Relaxed point defects in Ge3As2Te6 (R-3m)

Each is one defect in a periodic cell, named by the atoms that it adds and removes. Nearby atoms may have rearranged, and its site needn't be the most stable one. Unless it was free, the lattice is the bulk crystal's, which may come from another functional.

One Te vacancy (As14Ge21Te41, charge +2), relaxed in r2SCAN+rVV10:
76
Lattice="-8.2608 -7.1541 0 2.0652 -10.7311 0 -4.1304 -2.3847 20.1819" pbc="T T T"
Ge 2.011 -10.768 0.038
Ge -4.185 -14.328 0.068
Ge -6.254 -10.791 0.052
Ge -2.128 -10.76 0.067
Ge -4.156 -7.233 0.077
Ge -2.121 -3.579 0.074
Te -6.13 -15.44 1.715
Te -4.07 -11.858 1.698
Te 0.069 -11.857 1.708
Te -6.128 -8.274 1.716
Te -1.991 -8.293 1.7
Te -4.068 -4.699 1.704
Te 0.057 -4.721 1.699
Ge -6.282 -6.037 3.546
Ge -6.257 -13.206 3.587
Ge -2.135 -13.221 3.599
Ge -8.346 -9.657 3.564
Ge -4.202 -9.595 3.604
Ge -0.08 -9.622 3.585
Ge -2.141 -6.039 3.607
Te -4.096 -14.29 5.231
Te -6.162 -10.71 5.231
Te -2.038 -10.714 5.222
Te -8.231 -7.149 5.212
Te -4.092 -7.136 5.235
Te 0.046 -7.129 5.238
Te -2.042 -3.583 5.214
As -6.274 -15.664 7.112
As -4.232 -12.048 7.135
As -6.284 -8.47 7.119
As -2.164 -8.494 7.131
As -8.328 -12.063 7.178
As -0.064 -12.033 7.175
As -4.214 -4.874 7.235
Te -8.176 -16.737 8.662
Te -6.158 -13.111 8.694
Te -2.023 -13.105 8.715
Te -8.205 -9.493 8.687
Te -4.089 -9.54 8.682
Te -6.185 -5.986 8.705
Te -2.006 -5.963 8.723
Te -4.125 -14.261 11.424
Te -2.023 -10.688 11.43
Te -8.261 -14.193 11.471
Te -6.143 -10.674 11.476
Te -4.105 -7.107 11.469
Te -2.062 -3.493 11.451
As -4.149 -11.994 12.944
As -8.361 -11.856 13.049
As -10.527 -8.474 13.037
As -2.084 -8.339 13.01
As -4.243 -4.871 13.062
As -6.357 -15.218 13.183
As -6.027 -8.572 13.212
Te -6.125 -13.078 14.787
Te -1.967 -13.013 14.842
Te -4.052 -9.498 14.825
Te -8.222 -16.554 14.887
Te -10.267 -13.016 14.86
Te -8.158 -9.497 14.884
Te -6.126 -5.89 14.876
Ge -4.156 -14.407 16.648
Ge -8.325 -14.332 16.628
Ge -4.166 -7.114 16.635
Ge -10.311 -10.753 16.667
Ge -8.332 -7.117 16.673
Ge -2.009 -10.769 16.792
Ge -6.283 -10.604 16.782
Te -10.262 -15.395 18.358
Te -6.109 -15.433 18.357
Te -8.178 -11.824 18.397
Te -4.033 -11.847 18.37
Te -10.227 -8.262 18.384
Te -6.112 -8.246 18.37
Te -4.043 -4.679 18.35
Ge -4.187 -9.604 20.176

One Te vacancy (As14Ge21Te41, charge -2), relaxed in r2SCAN+rVV10:
76
Lattice="-8.2608 -7.1541 0 2.0652 -10.7311 0 -4.1304 -2.3847 20.1819" pbc="T T T"
Te -6.288 -15.471 1.805
Te -4.226 -11.895 1.811
Te -0.087 -11.871 1.823
Te -6.293 -8.32 1.801
Te -2.153 -8.306 1.817
Te -4.216 -4.714 1.789
Te -0.088 -4.742 1.798
Ge -6.17 -13.148 3.515
Ge -2.034 -13.139 3.532
Ge -8.248 -9.574 3.495
Ge -4.115 -9.561 3.54
Ge 0.04 -9.558 3.49
Ge -6.171 -5.982 3.517
Ge -2.049 -6.01 3.562
Te -4.199 -14.292 5.298
Te -6.278 -10.707 5.291
Te -2.148 -10.696 5.291
Te -8.32 -7.128 5.299
Te -4.209 -7.122 5.282
Te -0.066 -7.105 5.317
Te -2.154 -3.558 5.3
As -6.161 -15.565 7.097
As -8.217 -11.965 7.127
As 0.027 -11.973 7.107
As -4.099 -11.945 7.076
As -6.205 -8.381 7.13
As -2.015 -8.395 7.147
As -4.1 -4.813 7.111
Te -8.275 -16.692 8.675
Te -6.222 -13.074 8.691
Te -2.1 -13.092 8.669
Te -8.302 -9.465 8.703
Te -4.151 -9.528 8.691
Te -6.267 -5.956 8.699
Te -2.089 -5.96 8.691
Te -8.175 -14.353 11.505
Te -4.205 -14.306 11.469
Te -2 -10.798 11.503
Te -4.196 -7.141 11.533
Te -2.139 -3.55 11.483
Te -6.225 -10.66 11.554
As -6.111 -15.649 12.65
As -10.098 -8.405 12.629
As -4.068 -4.816 13.047
As -3.952 -11.993 13.051
As -8.054 -11.907 13.088
As -1.842 -8.451 13.061
As -5.912 -8.401 13.171
Te -6.234 -13.084 14.934
Te -2.063 -13.096 14.94
Te -8.254 -16.68 14.997
Te -10.387 -13.093 14.958
Te -8.324 -9.486 14.955
Te -4.135 -9.509 14.966
Te -6.27 -5.905 14.978
Ge -3.979 -14.281 16.548
Ge -6.241 -10.809 16.532
Ge -8.16 -7.161 16.547
Ge -8.199 -14.338 16.577
Ge -10.222 -10.72 16.591
Ge -1.903 -10.712 16.612
Ge -4.113 -7.101 16.574
Te -10.419 -15.442 18.447
Te -6.279 -15.46 18.48
Te -8.331 -11.877 18.488
Te -4.244 -11.879 18.466
Te -10.41 -8.318 18.482
Te -6.273 -8.313 18.517
Te -4.21 -4.729 18.472
Ge -8.201 -16.666 20.146
Ge -6.147 -13.119 20.124
Ge -4.111 -9.552 20.107
Ge -12.374 -9.536 20.147
Ge -6.158 -5.996 20.149
Ge -10.305 -13.129 20.166
Ge -8.205 -9.543 20.167

One As vacancy (As13Ge21Te42, charge -3), loosely relaxed in r2SCAN+rVV10:
76
Lattice="-8.2608 -7.1541 0 2.0652 -10.7311 0 -4.1304 -2.3847 20.1819" pbc="T T T"
Ge -6.196 -17.863 0.039
Ge -4.126 -14.29 0.014
Ge -0.028 -7.172 0.045
Ge -4.177 -7.149 0.042
Ge -2.082 -10.76 0.056
Ge -6.22 -10.734 0.066
Ge -2.058 -3.582 0.056
Te -6.176 -15.51 1.677
Te -4.115 -11.948 1.673
Te 0.022 -11.91 1.681
Te -6.164 -8.334 1.675
Te -2.038 -8.346 1.68
Te -4.101 -4.774 1.67
Te 0.007 -4.758 1.676
Ge -2.088 -13.147 3.6
Ge -8.332 -9.657 3.623
Ge -0.021 -9.562 3.581
Ge -6.223 -5.968 3.603
Ge -2.098 -6.035 3.622
Ge -6.102 -13.143 3.661
Ge -4.19 -9.482 3.651
Te -4.082 -14.317 5.224
Te -2.048 -10.757 5.202
Te -6.179 -10.746 5.181
Te -8.223 -7.162 5.209
Te -4.128 -7.158 5.219
Te 0.015 -7.172 5.207
Te -2.059 -3.614 5.22
As -6.152 -15.67 7.185
As -8.308 -12.026 7.23
As -4.093 -11.953 7.249
As -0.137 -12.006 7.178
As -2.049 -8.276 7.203
As -6.262 -8.311 7.256
Te -8.207 -16.709 8.648
Te -2.068 -13.132 8.633
Te -6.168 -6.016 8.604
Te -2.032 -5.98 8.616
Te -6.11 -13.152 8.696
Te -8.287 -9.606 8.705
Te -4.098 -9.5 8.71
Te -8.259 -14.301 11.525
Te -4.132 -14.282 11.484
Te -6.22 -10.702 11.481
Te -2.082 -10.667 11.507
Te -8.303 -7.144 11.483
Te -4.156 -7.111 11.49
Te -2.097 -3.566 11.494
As -6.234 -15.423 13.087
As -8.268 -11.885 13.093
As -4.129 -11.885 13.061
As -10.265 -8.275 13.064
As -6.181 -8.306 13.065
As -2.075 -8.341 13.076
As -4.119 -4.708 13.1
Te -8.252 -16.677 14.866
Te -10.317 -13.092 14.886
Te -6.183 -13.1 14.868
Te -2.068 -13.102 14.898
Te -8.258 -9.522 14.869
Te -4.128 -9.519 14.868
Te -6.194 -5.954 14.897
Ge -4.101 -14.273 16.627
Ge -10.332 -10.717 16.647
Ge -8.27 -14.277 16.681
Ge -6.207 -10.695 16.688
Ge -2.084 -10.693 16.682
Ge -8.268 -7.113 16.657
Ge -4.157 -7.108 16.65
Te -10.306 -15.491 18.363
Te -6.192 -15.496 18.358
Te -8.232 -11.913 18.357
Te -4.121 -11.906 18.363
Te -10.322 -8.349 18.358
Te -6.181 -8.336 18.354
Te -4.109 -4.753 18.36

One Ge vacancy (As14Ge20Te42, charge -2), loosely relaxed in r2SCAN+rVV10:
76
Lattice="-8.2608 -7.1541 0 2.0652 -10.7311 0 -4.1304 -2.3847 20.1819" pbc="T T T"
Te -6.192 -15.517 1.776
Te -4.133 -11.935 1.767
Te -0.009 -11.94 1.778
Te -6.193 -8.358 1.771
Te -2.071 -8.346 1.778
Te -4.137 -4.773 1.775
Te 0.008 -4.78 1.773
Ge -6.173 -13.161 3.5
Ge -2.024 -13.142 3.478
Ge -8.283 -9.597 3.503
Ge -4.133 -9.551 3.496
Ge 0.004 -9.555 3.492
Ge -6.224 -5.98 3.498
Ge -2.083 -6.028 3.516
Te -4.123 -14.328 5.266
Te -6.186 -10.756 5.258
Te -2.062 -10.75 5.264
Te -8.257 -7.173 5.252
Te -4.123 -7.17 5.255
Te 0.003 -7.167 5.25
Te -2.059 -3.595 5.253
As -6.185 -15.551 7.061
As -8.27 -11.956 7.084
As -4.153 -11.971 7.081
As -0.033 -11.95 7.075
As -6.226 -8.403 7.085
As -2.071 -8.396 7.077
As -4.132 -4.83 7.094
Te -8.236 -16.733 8.639
Te -6.179 -5.986 8.639
Te -6.171 -13.148 8.658
Te -2.025 -13.144 8.666
Te -8.227 -9.559 8.657
Te -4.108 -9.566 8.655
Te -2.024 -5.987 8.658
Te -4.175 -14.292 11.549
Te -6.224 -10.692 11.539
Te -2.097 -10.711 11.545
Te -8.277 -7.125 11.521
Te -2.083 -3.525 11.534
Te -8.282 -14.326 11.566
Te -4.187 -7.12 11.562
As -6.218 -15.449 13.036
As -10.331 -8.342 13.019
As -4.108 -11.856 13.091
As -6.136 -8.278 13.055
As -8.282 -11.676 13.173
As -1.854 -8.36 13.222
As -4.28 -4.845 13.174
Te -8.236 -16.687 14.957
Te -10.329 -13.104 14.988
Te -6.204 -13.103 14.979
Te -2.075 -13.103 14.967
Te -8.276 -9.491 14.951
Te -4.146 -9.539 14.978
Te -6.202 -5.962 14.953
Ge -8.239 -14.301 16.639
Ge -4.154 -14.296 16.605
Ge -10.275 -10.658 16.625
Ge -6.183 -10.689 16.625
Ge -2.039 -10.723 16.619
Ge -4.14 -7.072 16.644
Te -6.204 -15.536 18.434
Te -4.143 -11.925 18.438
Te -10.312 -8.334 18.425
Te -6.238 -8.325 18.443
Te -10.337 -15.497 18.46
Te -8.275 -11.919 18.457
Te -4.149 -4.774 18.457
Ge -8.255 -16.673 20.139
Ge -6.186 -13.243 20.068
Ge -12.292 -9.471 20.086
Ge -4.243 -9.505 20.066
Ge -10.329 -13.121 20.165
Ge -8.224 -9.542 20.162
Ge -6.173 -5.965 20.167

One interstitial Te atom (As14Ge21Te43, charge -2), loosely relaxed in r2SCAN+rVV10:
78
Lattice="-8.2608 -7.1541 0 2.0652 -10.7311 0 -4.1304 -2.3847 20.1819" pbc="T T T"
Ge -6.19 -10.749 0.031
Ge -4.154 -7.218 0.006
Ge -0.001 -0.036 0.018
Te -6.131 -15.498 1.619
Te -4.094 -11.893 1.623
Te 0.07 -11.884 1.638
Te -6.134 -8.335 1.64
Te 0.041 -4.773 1.635
Te -4.058 -4.738 1.637
Te -2.026 -8.333 1.677
Ge -2.049 -13.166 3.415
Ge 0.061 -9.417 3.44
Ge -6.111 -5.878 3.413
Ge -6.109 -13.178 3.491
Ge -8.334 -9.661 3.47
Ge -4.154 -9.443 3.518
Ge -2.012 -5.994 3.515
Te -4.042 -14.276 4.976
Te -8.091 -7.195 4.963
Te -2.087 -3.481 5.04
Te -6.129 -10.85 5.125
Te -1.945 -10.583 5.063
Te -4.071 -7.107 5.11
Te 0.077 -7.139 5.106
As 0.158 -11.719 6.892
As -6.166 -8.534 6.942
As -2.072 -8.234 6.875
As -5.94 -15.946 7.022
As -8.454 -11.812 7.007
As -3.848 -11.708 6.963
As -4.306 -4.307 7.558
Te -8.162 -16.638 8.441
Te -8.188 -9.514 8.441
Te -4.807 -13.822 8.52
Te -4.032 -9.527 8.542
Te -1.653 -12.718 8.606
Te -2.322 -5.735 8.591
Te -6.346 -6.45 8.654
Te -7.425 -13.028 9.11
Te -6.184 -10.716 11.594
Te -2.069 -10.709 11.63
Te -8.325 -7.19 11.629
Te -4.162 -7.171 11.611
Te -2.058 -3.572 11.587
Te -4.077 -14.387 11.749
Te -8.393 -14.437 11.8
As -10.277 -8.419 13.137
As -6.139 -8.439 13.105
As -8.291 -12.015 13.205
As -4.128 -11.961 13.198
As -4.152 -4.82 13.234
As -6.185 -15.629 13.305
As -2.085 -8.49 13.27
Te -8.255 -16.713 14.992
Te -10.277 -13.128 15.007
Te -6.182 -13.134 14.975
Te -2.059 -13.137 14.99
Te -8.262 -9.553 14.978
Te -4.188 -9.587 15.009
Te -6.162 -5.974 14.991
Ge -4.084 -14.355 16.651
Ge -8.266 -14.35 16.678
Ge -10.299 -10.756 16.653
Ge -6.208 -10.773 16.696
Ge -2.091 -10.778 16.74
Ge -8.281 -7.221 16.735
Ge -4.11 -7.195 16.742
Te -10.296 -15.511 18.406
Te -6.162 -15.493 18.406
Te -8.233 -11.916 18.409
Te -4.092 -11.91 18.395
Te -10.304 -8.336 18.387
Te -6.162 -8.333 18.39
Te -4.105 -4.766 18.389
Ge -8.2 -16.671 20.158
Ge -6.212 -13.168 20.176
Ge -4.121 -9.572 20.155
Ge -6.145 -5.955 20.152

One interstitial Te atom (As14Ge21Te43, charge -1, atomic moments summing to 0.6 μB), loosely relaxed in r2SCAN+rVV10:
78
Lattice="-8.2608 -7.1541 0 2.0652 -10.7311 0 -4.1304 -2.3847 20.1819" pbc="T T T"
Ge -6.186 -10.744 0.022
Ge -4.151 -7.219 0.003
Ge 0.004 -0.037 0.009
Te -6.143 -15.502 1.635
Te -4.105 -11.91 1.65
Te 0.071 -11.893 1.655
Te -6.139 -8.347 1.657
Te -2.03 -8.336 1.689
Te 0.045 -4.774 1.657
Te -4.058 -4.745 1.655
Ge -2.043 -13.173 3.398
Ge 0.083 -9.424 3.422
Ge -6.128 -5.885 3.396
Ge -6.115 -13.158 3.475
Ge -8.319 -9.649 3.469
Ge -4.131 -9.446 3.515
Ge -2.011 -5.986 3.509
Te -4.049 -14.284 4.988
Te -8.107 -7.191 5.006
Te -6.139 -10.831 5.148
Te -1.934 -10.601 5.063
Te -4.074 -7.114 5.125
Te 0.079 -7.14 5.133
Te -2.087 -3.495 5.072
As -2.044 -8.289 6.838
As -3.852 -11.703 6.882
As -5.959 -15.88 6.97
As -8.439 -11.799 6.983
As 0.161 -11.741 6.954
As -6.145 -8.495 6.97
As -4.228 -4.444 7.381
Te -8.127 -16.653 8.472
Te -4.916 -13.703 8.493
Te -8.181 -9.486 8.484
Te -4.029 -9.548 8.528
Te -2.261 -5.819 8.522
Te -1.711 -12.814 8.581
Te -6.241 -6.329 8.62
Te -7.46 -12.985 9.188
Te -6.192 -10.712 11.612
Te -2.068 -10.718 11.621
Te -8.296 -7.185 11.616
Te -4.156 -7.186 11.613
Te -2.079 -3.581 11.591
Te -4.11 -14.383 11.738
Te -8.406 -14.452 11.818
As -10.286 -8.396 13.12
As -6.15 -8.418 13.109
As -8.295 -12.013 13.214
As -4.147 -11.939 13.19
As -4.137 -4.807 13.216
As -6.153 -15.614 13.302
As -2.104 -8.483 13.269
Te -8.264 -16.73 15.008
Te -10.295 -13.132 15.01
Te -6.187 -13.136 14.986
Te -2.055 -13.135 14.988
Te -8.266 -9.556 14.987
Te -4.195 -9.596 15.028
Te -6.166 -5.979 15.004
Ge -10.306 -10.739 16.648
Ge -8.263 -14.344 16.678
Ge -4.078 -14.339 16.656
Ge -6.215 -10.763 16.697
Ge -2.088 -10.771 16.733
Ge -8.281 -7.215 16.723
Ge -4.113 -7.198 16.747
Te -10.296 -15.514 18.422
Te -6.165 -15.499 18.419
Te -8.239 -11.928 18.424
Te -4.11 -11.924 18.423
Te -10.304 -8.344 18.403
Te -6.165 -8.34 18.409
Te -4.106 -4.775 18.402
Ge -6.145 -5.949 20.144
Ge -8.2 -16.668 20.15
Ge -6.215 -13.16 20.165
Ge -4.124 -9.562 20.15

One interstitial As atom (As15Ge21Te42, charge +3), loosely relaxed in r2SCAN+rVV10:
78
Lattice="-8.2608 -7.1541 0 2.0652 -10.7311 0 -4.1304 -2.3847 20.1819" pbc="T T T"
Ge -6.216 -10.741 0.009
Ge -2.074 -10.748 0.005
Ge -0.024 -7.153 0.007
Te -6.208 -15.491 1.728
Te -4.125 -11.923 1.717
Te 0.003 -11.937 1.719
Te -6.192 -8.356 1.734
Te -2.058 -8.363 1.728
Te -4.122 -4.763 1.726
Te 0.003 -4.766 1.735
Ge -2.043 -13.097 3.442
Ge -2.135 -6.034 3.441
Ge -6.182 -13.154 3.455
Ge -8.204 -9.575 3.451
Ge -4.147 -9.564 3.525
Ge 0.006 -9.582 3.463
Ge -6.213 -5.962 3.463
Te -8.246 -7.18 5.147
Te -4.11 -14.302 5.161
Te -6.188 -10.748 5.19
Te -2.053 -10.746 5.189
Te -4.124 -7.15 5.176
Te -0.007 -7.159 5.154
Te -2.07 -3.593 5.194
As -6.206 -15.504 6.739
As -8.337 -11.972 7.019
As 0.012 -12.026 6.992
As -4.023 -11.9 7.001
As -6.251 -8.519 7.004
As -2.124 -8.277 6.999
As -4.098 -4.724 7.017
Te -8.21 -16.716 8.493
Te -6.159 -13.131 8.499
Te -6.169 -5.993 8.535
Te -2.011 -13.124 8.587
Te -8.235 -9.585 8.586
Te -4.112 -9.54 8.572
Te -2.057 -5.952 8.593
As -6.177 -15.547 10.071
Te -8.296 -14.273 11.632
Te -6.217 -10.681 11.592
Te -2.128 -10.715 11.591
Te -4.14 -7.153 11.581
Te -2.094 -3.573 11.608
Te -4.181 -14.279 11.68
Te -8.294 -7.142 11.69
As -2.069 -8.362 13.141
As -8.202 -11.767 13.171
As -4.137 -11.811 13.192
As -10.455 -8.381 13.18
As -6.102 -8.304 13.164
As -4.09 -4.825 13.158
As -6.171 -15.487 13.416
Te -8.282 -16.691 15.019
Te -10.338 -13.109 15.001
Te -6.216 -13.087 15.033
Te -2.078 -13.099 14.992
Te -8.272 -9.518 14.987
Te -4.128 -9.518 14.993
Te -6.189 -5.956 15.024
Ge -8.249 -14.302 16.703
Ge -4.145 -14.272 16.722
Ge -10.302 -10.71 16.65
Ge -6.238 -10.683 16.708
Ge -2.075 -10.747 16.727
Ge -8.271 -7.116 16.71
Ge -4.056 -7.078 16.73
Te -8.262 -11.904 18.447
Te -6.199 -8.346 18.444
Te -10.339 -15.503 18.457
Te -6.189 -15.508 18.451
Te -4.14 -11.909 18.463
Te -10.336 -8.343 18.463
Te -4.146 -4.749 18.452
Ge -10.313 -20.248 20.161
Ge -8.265 -16.697 20.18
Ge -8.226 -9.523 20.154
Ge -6.172 -5.963 20.165

One interstitial Ge atom (As14Ge22Te42, charge +4), relaxed in r2SCAN+rVV10:
78
Lattice="-8.2608 -7.1541 0 2.0652 -10.7311 0 -4.1304 -2.3847 20.1819" pbc="T T T"
Te -6.251 -15.501 1.818
Te -4.188 -11.955 1.845
Te -0.047 -11.933 1.804
Te -6.234 -8.359 1.812
Te -2.134 -8.362 1.811
Te -0.07 -4.79 1.812
Te -4.198 -4.774 1.853
Ge -4.095 -9.6 3.35
Ge -8.231 -9.534 3.265
Ge 0.045 -9.482 3.362
Ge -2.107 -5.997 3.361
Ge -6.215 -13.078 3.52
Ge -2.029 -13.129 3.5
Ge -6.181 -5.981 3.475
Te -4.203 -14.312 5.23
Te -6.265 -10.661 5.324
Te -2.125 -10.675 5.32
Te -8.393 -7.205 5.338
Te -0.067 -7.196 5.322
Te -4.147 -7.145 5.33
Te -2.025 -3.613 5.322
As -4.143 -11.427 6.882
As -3.712 -4.977 6.897
As -6.589 -15.733 6.954
As -0.006 -12.029 7.128
As -8.118 -11.921 7.104
As -2.056 -8.335 7.141
As -6.257 -8.214 7.105
Ge -4.025 -14.264 7.883
Te -8.357 -16.74 8.701
Te -8.252 -9.541 8.682
Te -4.167 -9.433 8.681
Te -1.997 -6.002 8.7
Te -6.315 -13.205 8.856
Te -6.324 -6.028 8.864
Te -1.979 -13.032 8.981
Te -8.323 -14.315 11.533
Te -4.168 -14.308 11.542
Te -6.227 -10.736 11.512
Te -2.089 -10.703 11.542
Te -8.288 -7.155 11.534
Te -4.154 -7.174 11.54
Te -2.06 -3.583 11.53
As -8.172 -11.912 13.028
As -4.081 -11.876 13.013
As -10.231 -8.328 13.027
As -4.029 -4.728 13.019
As -6.089 -15.504 13.057
As -6.094 -8.318 13.053
As -1.986 -8.313 13.051
Te -8.284 -16.686 14.998
Te -10.33 -13.109 15.001
Te -6.192 -13.114 14.985
Te -2.08 -13.122 14.985
Te -8.287 -9.547 14.992
Te -4.156 -9.54 14.988
Te -6.211 -5.969 14.975
Ge -8.182 -14.279 16.549
Ge -4.048 -14.284 16.575
Ge -10.268 -10.703 16.578
Ge -6.135 -10.703 16.566
Ge -1.992 -10.715 16.56
Ge -8.193 -7.152 16.567
Ge -4.048 -7.127 16.575
Te -10.367 -15.507 18.505
Te -6.238 -15.524 18.503
Te -4.179 -11.953 18.501
Te -8.312 -11.933 18.512
Te -10.371 -8.353 18.488
Te -6.234 -8.356 18.483
Te -4.172 -4.783 18.49
Ge -8.21 -9.513 20.045
Ge -8.209 -16.694 20.052
Ge -10.284 -13.117 20.098
Ge -6.164 -13.136 20.066
Ge -4.065 -9.551 20.076
Ge -12.36 -9.531 20.092
Ge -6.155 -5.946 20.078

One interstitial Ge atom (As14Ge22Te42, charge +2), loosely relaxed in r2SCAN+rVV10:
78
Lattice="-8.2608 -7.1541 0 2.0652 -10.7311 0 -4.1304 -2.3847 20.1819" pbc="T T T"
Ge -6.215 -10.742 0.01
Ge -2.077 -10.74 0.003
Ge -0.006 -7.152 0.003
Te -6.199 -15.496 1.73
Te -4.128 -11.926 1.72
Te -0.003 -11.931 1.72
Te -6.192 -8.353 1.727
Te -2.054 -8.357 1.729
Te -4.125 -4.766 1.72
Te 0.006 -4.771 1.73
Ge -2.044 -13.117 3.445
Ge -8.221 -9.577 3.448
Ge -6.185 -13.155 3.47
Ge -4.148 -9.565 3.506
Ge 0.002 -9.581 3.469
Ge -6.206 -5.983 3.484
Ge -2.125 -6.022 3.46
Te -4.121 -14.319 5.175
Te -6.192 -10.746 5.183
Te -2.059 -10.748 5.182
Te -8.246 -7.171 5.163
Te -4.123 -7.159 5.174
Te -0.006 -7.166 5.17
Te -2.066 -3.593 5.183
As -6.206 -15.518 6.776
As -8.323 -11.958 7.019
As -0.018 -12.015 6.999
As -4.059 -11.912 7.007
As -6.231 -8.486 7.019
As -2.102 -8.332 7.016
As -4.097 -4.77 7.021
Te -8.27 -16.745 8.512
Te -6.163 -13.079 8.517
Te -6.129 -6.011 8.543
Te -2.02 -13.138 8.585
Te -8.234 -9.573 8.585
Te -4.111 -9.552 8.581
Te -2.039 -5.964 8.594
Ge -6.192 -15.511 10.073
Te -8.331 -14.259 11.629
Te -6.216 -10.688 11.588
Te -2.118 -10.701 11.592
Te -4.153 -7.146 11.58
Te -2.089 -3.561 11.595
Te -4.129 -14.252 11.665
Te -8.29 -7.186 11.663
As -2.09 -8.337 13.146
As -8.218 -11.79 13.156
As -4.112 -11.826 13.182
As -10.403 -8.361 13.169
As -6.126 -8.314 13.16
As -4.097 -4.78 13.151
As -6.173 -15.481 13.385
Te -8.27 -16.679 15.004
Te -10.339 -13.103 15.002
Te -6.213 -13.094 15.019
Te -2.072 -13.096 14.994
Te -8.268 -9.521 14.991
Te -4.131 -9.516 15
Te -6.189 -5.95 15.008
Ge -8.252 -14.286 16.686
Ge -4.136 -14.269 16.71
Ge -10.31 -10.709 16.667
Ge -6.225 -10.687 16.718
Ge -2.079 -10.729 16.722
Ge -8.268 -7.113 16.7
Ge -4.067 -7.093 16.718
Te -6.193 -15.501 18.445
Te -8.263 -11.907 18.447
Te -6.199 -8.341 18.449
Te -10.333 -15.501 18.46
Te -4.132 -11.912 18.461
Te -10.332 -8.339 18.457
Te -4.148 -4.756 18.45
Ge -8.262 -16.697 20.179
Ge -12.377 -9.526 20.165
Ge -8.232 -9.525 20.155
Ge -6.19 -5.966 20.171

One interstitial Ge atom (As14Ge22Te42, charge +3, atomic moments summing to 0.6 μB), relaxed in r2SCAN+rVV10:
78
Lattice="-8.2608 -7.1541 0 2.0652 -10.7311 0 -4.1304 -2.3847 20.1819" pbc="T T T"
Te -6.259 -15.604 1.792
Te -4.186 -12.023 1.828
Te -0.078 -12.045 1.78
Te -6.238 -8.463 1.777
Te -2.126 -8.443 1.774
Te -4.189 -4.891 1.789
Te -0.069 -4.882 1.783
Ge -8.261 -9.524 3.307
Ge -4.081 -9.55 3.399
Ge 0.017 -9.455 3.44
Ge -6.173 -6.005 3.429
Ge -2.082 -13.17 3.531
Ge -6.143 -13.095 3.527
Ge -2.062 -5.963 3.454
Te -4.231 -14.44 5.188
Te -6.307 -10.713 5.224
Te -2.04 -10.776 5.251
Te -8.324 -7.254 5.318
Te -0.059 -7.264 5.259
Te -4.169 -7.199 5.321
Te -2.075 -3.685 5.303
As -4.148 -11.147 6.813
As -2.001 -8.23 7.033
As -6.401 -15.71 7.102
As -8.201 -11.827 7.111
As -6.196 -8.133 7.123
As -3.842 -4.839 7.084
As 0.1 -11.971 7.178
Ge -4.099 -13.449 7.729
Te -8.307 -16.819 8.699
Te -8.222 -9.605 8.711
Te -6.285 -5.985 8.729
Te -2.001 -6.039 8.67
Te -4.154 -9.406 8.765
Te -6.51 -13.339 8.87
Te -1.722 -13.335 8.964
Te -4.166 -14.318 11.519
Te -6.253 -10.783 11.506
Te -2.1 -10.74 11.548
Te -8.3 -7.17 11.495
Te -4.195 -7.202 11.501
Te -8.347 -14.358 11.585
Te -2.022 -3.643 11.574
As -6.11 -15.392 13.05
As -4.089 -11.793 13.042
As -6.143 -8.237 13.024
As -8.169 -11.843 13.094
As -2.045 -8.254 13.087
As -10.236 -8.189 13.081
As -4.043 -4.608 13.064
Te -8.297 -16.732 14.965
Te -10.343 -13.16 14.988
Te -6.184 -13.171 14.984
Te -2.091 -13.167 14.966
Te -8.289 -9.579 14.978
Te -4.175 -9.588 14.972
Te -6.215 -6.021 14.957
Ge -4.063 -14.261 16.598
Ge -8.17 -14.215 16.607
Ge -10.274 -10.655 16.597
Ge -2.002 -10.657 16.581
Ge -6.146 -10.649 16.596
Ge -8.188 -7.086 16.598
Ge -4.067 -7.075 16.601
Te -10.366 -15.595 18.47
Te -6.231 -15.602 18.476
Te -8.316 -12.022 18.473
Te -4.178 -12.023 18.47
Te -10.391 -8.422 18.465
Te -6.244 -8.436 18.454
Te -4.166 -4.863 18.464
Ge -10.306 -20.225 20.118
Ge -8.198 -16.666 20.101
Ge -10.291 -13.109 20.088
Ge -6.149 -13.092 20.093
Ge -8.218 -9.485 20.08
Ge -4.068 -9.514 20.096
Ge -6.138 -5.915 20.135
